Relaxed structures: R-3c Al2O3(01-12) on Pmc21 ScAlN2(110) [wurtzite (10-10)]

3 cells of Al2O3(01-12) on 2 of ScAlN2(110), with [01-1-1] along [001]; the film is strained by −3.5% and −4.8% in the plane and +4.0% along its normal. The learned potential PET-MAD placed the film on the substrate, for up to three pairs of terminations. DFT then relaxed up to 6 Å on each side of the interface, with the rest of the substrate held and the rest of the film rigid, and the same atoms of each slab alone.

The interface (88 Al, 56 N, 90 O and 28 Sc atoms), relaxed in r2SCAN+rVV10:
262
Lattice="4.9339 0 0 0 13.5687 0 0 0 50.4" pbc="T T F"
Sc 2.516 4.677 6.739
Sc 2.516 11.462 6.739
N 4.404 1.122 6.855
N 4.497 4.73 6.897
N 4.404 7.907 6.855
N 4.497 11.514 6.897
Al 2.668 1.223 7.22
Al 2.668 8.007 7.22
Sc 4.923 2.88 7.728
Al 0.035 6.357 7.704
N 1.935 6.409 7.671
Sc 4.923 9.665 7.728
Al 0.035 13.141 7.704
N 1.935 13.193 7.671
N 2.164 2.896 7.833
N 2.164 9.681 7.833
Sc 2.455 6.293 9.698
N 4.607 6.376 9.667
Sc 2.455 13.078 9.698
N 4.607 13.16 9.667
N 4.436 2.754 9.756
Al 2.566 2.873 9.75
N 4.436 9.538 9.756
Al 2.566 9.657 9.75
Al 0.078 1.21 10.631
N 1.969 1.298 10.561
Al 0.078 7.995 10.631
N 1.969 8.082 10.561
N 2.157 4.477 10.718
Sc 4.924 4.517 10.673
N 2.157 11.261 10.718
Sc 4.924 11.301 10.673
N 4.626 1.225 12.535
N 4.626 8.01 12.535
Sc 2.464 1.184 12.558
Al 2.559 4.495 12.604
Sc 2.464 7.968 12.558
Al 2.559 11.279 12.604
N 4.437 4.391 12.662
N 4.437 11.176 12.662
Al 0.092 2.847 13.529
N 1.97 2.951 13.471
Al 0.092 9.631 13.529
N 1.97 9.735 13.471
N 2.159 6.117 13.598
Sc 4.931 6.158 13.574
N 2.159 12.901 13.598
Sc 4.931 12.943 13.574
N 4.626 2.852 15.431
N 4.626 9.636 15.431
Sc 2.464 2.81 15.455
Al 2.559 6.121 15.5
Sc 2.464 9.594 15.455
Al 2.559 12.906 15.5
N 4.437 6.018 15.558
N 4.437 12.802 15.558
Al 0.092 4.473 16.425
N 1.97 4.577 16.367
Al 0.092 11.258 16.425
N 1.97 11.361 16.367
N 2.159 0.959 16.494
Sc 4.931 1 16.471
N 2.159 7.743 16.494
Sc 4.931 7.785 16.471
N 4.626 4.478 18.328
N 4.626 11.262 18.328
Al 2.559 0.963 18.396
Sc 2.464 4.436 18.351
Al 2.559 7.748 18.396
Sc 2.464 11.221 18.351
N 4.437 0.86 18.454
N 4.437 7.644 18.454
Al 0.092 6.1 19.322
N 1.97 6.203 19.264
Al 0.092 12.884 19.322
N 1.97 12.988 19.264
N 2.159 2.585 19.39
Sc 4.931 2.627 19.367
N 2.159 9.37 19.39
Sc 4.931 9.411 19.367
N 4.587 6.189 21.199
N 4.439 2.416 21.321
Al 2.559 2.488 21.253
Sc 2.417 6.122 21.276
Al 2.551 9.486 21.278
Sc 2.445 12.856 21.323
N 4.636 12.868 21.262
N 4.429 9.399 21.363
N 2.09 4.113 22.007
Sc 4.924 4.294 22.013
N 1.932 7.951 22.023
Al 0.112 0.914 22.207
Al 0.086 7.812 22.173
N 1.996 1.038 22.351
N 2.152 11.044 22.424
Sc 4.908 11.08 22.397
Al 2.498 4.259 23.836
N 4.324 4.158 23.942
Sc 2.48 7.767 23.971
N 4.611 1.029 24.118
N 4.595 7.814 24.075
N 1.927 5.893 24.237
Al 2.523 10.979 24.415
Sc 2.466 1.061 24.468
N 4.423 11.003 24.477
Al 0.199 2.728 24.551
Sc 0.085 5.866 24.857
Al 0.117 9.349 25.065
N 1.963 9.315 25.138
N 1.869 3.05 25.163
Sc 4.903 12.873 25.243
N 2.082 12.669 25.255
O 0.28 5.005 26.795
O 2.793 1.163 26.949
Al 1.929 4.084 26.875
O 0.145 9.453 26.94
O 0.304 0.354 27.002
O 2.736 5.685 27.038
Al 1.943 8.855 27.068
Al 2.022 13.142 27.157
O 2.7 10.393 27.268
Al 4.348 1.804 27.522
Al 4.302 6.333 27.566
Al 4.322 10.889 27.649
O 0.857 2.812 27.962
O 3.34 3.306 27.985
O 0.824 7.343 27.958
O 3.29 7.85 28.011
O 0.855 11.847 28.089
O 3.377 12.418 28.153
Al 2.232 1.957 28.843
Al 2.179 6.413 28.785
Al 4.76 4.117 28.879
Al 4.733 8.636 28.893
Al 2.215 10.949 28.941
Al 4.801 13.217 28.925
O 3.955 5.713 29.248
O 1.499 0.39 29.297
O 3.983 1.238 29.252
O 1.429 4.888 29.289
O 1.437 9.391 29.293
O 3.983 10.238 29.34
O 2.321 2.623 30.584
O 4.781 3.46 30.602
O 2.312 7.118 30.571
O 4.776 7.967 30.608
O 2.317 11.659 30.636
O 4.794 12.523 30.633
Al 4.004 1.902 30.979
Al 1.54 4.203 30.955
Al 3.992 6.404 30.963
Al 1.545 8.692 30.962
Al 4.019 10.944 31.014
Al 1.556 13.248 30.981
O 2.949 5.032 31.748
O 2.958 0.521 31.75
O 0.483 1.052 31.758
O 0.474 5.566 31.761
O 2.948 9.552 31.756
O 0.484 10.083 31.769
Al 1.891 1.894 32.525
Al 4.357 4.186 32.523
Al 1.891 6.416 32.525
Al 4.357 8.708 32.523
Al 1.891 10.939 32.525
Al 4.357 13.231 32.523
O 3.595 2.601 32.868
O 1.126 3.477 32.866
O 3.595 7.124 32.868
O 1.126 8 32.866
O 3.595 11.647 32.868
O 1.126 12.523 32.866
O 4.432 0.342 34.242
O 1.965 1.214 34.244
O 4.432 4.865 34.242
O 1.965 5.737 34.244
O 4.432 9.388 34.242
O 1.965 10.26 34.244
Al 3.667 1.924 34.587
Al 1.199 4.154 34.586
Al 3.667 6.447 34.587
Al 1.199 8.677 34.586
Al 3.667 10.97 34.587
Al 1.199 13.2 34.586
O 0.141 2.772 35.36
O 2.61 3.306 35.359
O 0.141 7.295 35.36
O 2.61 7.829 35.359
O 0.141 11.818 35.36
O 2.61 12.352 35.359
Al 1.55 1.924 36.132
Al 4.018 4.155 36.134
Al 1.55 6.447 36.132
Al 4.018 8.678 36.134
Al 1.55 10.97 36.132
Al 4.018 13.201 36.134
O 0.788 0.34 36.477
O 3.253 1.215 36.475
O 0.788 4.863 36.477
O 3.253 5.738 36.475
O 0.788 9.386 36.477
O 3.253 10.261 36.475
O 1.625 2.604 37.851
O 4.092 3.476 37.853
O 1.625 7.127 37.851
O 4.092 7.998 37.853
O 1.625 11.649 37.851
O 4.092 12.521 37.853
Al 3.326 1.893 38.195
Al 0.861 4.186 38.196
Al 3.326 6.416 38.195
Al 0.861 8.709 38.196
Al 3.326 10.938 38.195
Al 0.861 13.231 38.196
O 2.268 0.511 38.969
O 4.737 1.045 38.968
O 2.268 5.034 38.969
O 4.737 5.568 38.968
O 2.268 9.556 38.969
O 4.737 10.091 38.968
Al 1.211 1.896 39.742
Al 3.678 4.183 39.742
Al 1.211 6.419 39.742
Al 3.678 8.706 39.742
Al 1.211 10.942 39.742
Al 3.678 13.229 39.742
O 2.91 2.604 40.102
O 0.444 3.474 40.102
O 2.91 7.127 40.102
O 0.444 7.997 40.102
O 2.91 11.65 40.102
O 0.444 12.52 40.102
O 3.729 0.341 41.436
O 1.261 1.213 41.435
O 3.729 4.864 41.436
O 1.261 5.736 41.435
O 3.729 9.387 41.436
O 1.261 10.259 41.435
Al 2.98 1.938 41.843
Al 0.514 4.14 41.843
Al 2.98 6.46 41.843
Al 0.514 8.663 41.843
Al 2.98 10.983 41.843
Al 0.514 13.186 41.843
O 4.388 2.771 42.643
O 1.921 3.305 42.644
O 4.388 7.294 42.643
O 1.921 7.828 42.644
O 4.388 11.816 42.643
O 1.921 12.351 42.644
Al 0.885 1.794 43.245
Al 3.353 4.282 43.245
Al 0.885 6.316 43.245
Al 3.353 8.805 43.245
Al 0.885 10.839 43.245
Al 3.353 13.328 43.245
O 0.038 0.335 43.669
O 2.505 1.217 43.669
O 0.038 4.858 43.669
O 2.505 5.74 43.669
O 0.038 9.381 43.669
O 2.505 10.262 43.669

The strained slab of R-3c Al2O3(01-12) alone (60 Al and 90 O atoms), relaxed in r2SCAN+rVV10:
150
Lattice="4.9339 0 0 0 13.5687 0 0 0 30.24" pbc="T T F"
O 0.24 0.334 6.816
O 2.707 1.216 6.816
O 0.24 4.857 6.816
O 2.707 5.739 6.816
O 0.24 9.379 6.816
O 2.707 10.261 6.816
Al 4.331 1.795 7.233
Al 1.863 4.277 7.233
Al 4.33 6.318 7.233
Al 1.863 8.8 7.233
Al 4.33 10.841 7.233
Al 1.864 13.323 7.233
O 0.829 2.769 7.841
O 3.295 3.303 7.84
O 0.828 7.292 7.84
O 3.295 7.826 7.84
O 0.828 11.815 7.84
O 3.295 12.349 7.84
Al 2.238 1.932 8.636
Al 4.705 4.14 8.635
Al 2.238 6.455 8.636
Al 4.705 8.663 8.635
Al 2.238 10.978 8.635
Al 4.705 13.186 8.635
O 1.491 0.338 9.043
O 3.958 1.212 9.043
O 1.491 4.86 9.043
O 3.958 5.735 9.043
O 1.491 9.383 9.043
O 3.958 10.258 9.043
O 2.306 2.602 10.375
O 4.772 3.471 10.374
O 2.306 7.124 10.374
O 4.772 7.994 10.374
O 2.305 11.647 10.374
O 4.772 12.517 10.374
Al 4.004 1.893 10.741
Al 1.536 4.179 10.741
Al 4.004 6.416 10.741
Al 1.536 8.702 10.741
Al 4.004 10.939 10.741
Al 1.537 13.225 10.741
O 2.945 0.508 11.514
O 0.479 1.042 11.513
O 2.945 5.03 11.514
O 0.479 5.565 11.513
O 2.945 9.553 11.514
O 0.479 10.088 11.513
Al 1.887 1.89 12.281
Al 4.353 4.182 12.28
Al 1.887 6.413 12.281
Al 4.353 8.705 12.28
Al 1.887 10.936 12.281
Al 4.353 13.228 12.28
O 3.591 2.598 12.625
O 1.122 3.473 12.623
O 3.591 7.121 12.625
O 1.122 7.996 12.623
O 3.591 11.644 12.625
O 1.122 12.519 12.623
O 4.428 0.339 13.998
O 1.961 1.211 14
O 4.428 4.862 13.998
O 1.961 5.734 14
O 4.428 9.385 13.998
O 1.961 10.257 14
Al 3.663 1.921 14.344
Al 1.195 4.151 14.342
Al 3.663 6.444 14.344
Al 1.195 8.674 14.342
Al 3.663 10.967 14.344
Al 1.195 13.197 14.342
O 0.137 2.769 15.116
O 2.606 3.303 15.116
O 0.137 7.292 15.116
O 2.606 7.826 15.116
O 0.137 11.815 15.116
O 2.606 12.349 15.116
Al 1.546 1.921 15.889
Al 4.014 4.152 15.89
Al 1.546 6.444 15.889
Al 4.014 8.675 15.89
Al 1.546 10.967 15.889
Al 4.014 13.198 15.89
O 0.784 0.337 16.234
O 3.249 1.212 16.232
O 0.784 4.859 16.234
O 3.249 5.735 16.232
O 0.784 9.382 16.234
O 3.249 10.258 16.232
O 1.621 2.6 17.607
O 4.088 3.472 17.609
O 1.621 7.123 17.607
O 4.088 7.995 17.609
O 1.621 11.646 17.607
O 4.088 12.518 17.609
Al 3.322 1.889 17.951
Al 0.857 4.182 17.953
Al 3.322 6.412 17.951
Al 0.857 8.705 17.953
Al 3.322 10.935 17.951
Al 0.857 13.228 17.953
O 2.264 0.507 18.725
O 4.733 1.042 18.725
O 2.264 5.03 18.725
O 4.733 5.564 18.725
O 2.264 9.553 18.725
O 4.733 10.087 18.725
Al 1.208 1.893 19.499
Al 3.674 4.18 19.498
Al 1.208 6.416 19.499
Al 3.674 8.703 19.498
Al 1.208 10.938 19.499
Al 3.674 13.226 19.498
O 2.906 2.601 19.858
O 0.44 3.471 19.858
O 2.906 7.124 19.858
O 0.44 7.994 19.858
O 2.906 11.647 19.858
O 0.44 12.517 19.858
O 3.725 0.338 21.193
O 1.257 1.21 21.191
O 3.725 4.861 21.193
O 1.257 5.732 21.191
O 3.725 9.384 21.193
O 1.257 10.255 21.191
Al 2.976 1.934 21.599
Al 0.51 4.137 21.599
Al 2.976 6.457 21.599
Al 0.51 8.66 21.599
Al 2.976 10.98 21.599
Al 0.51 13.182 21.599
O 4.385 2.767 22.4
O 1.918 3.302 22.4
O 4.385 7.29 22.4
O 1.918 7.825 22.4
O 4.385 11.813 22.4
O 1.918 12.348 22.4
Al 0.881 1.79 23.001
Al 3.35 4.279 23.001
Al 0.881 6.313 23.001
Al 3.35 8.802 23.001
Al 0.881 10.836 23.001
Al 3.35 13.325 23.001
O 0.034 0.332 23.426
O 2.502 1.213 23.425
O 0.034 4.855 23.426
O 2.502 5.736 23.425
O 0.034 9.378 23.426
O 2.502 10.259 23.425
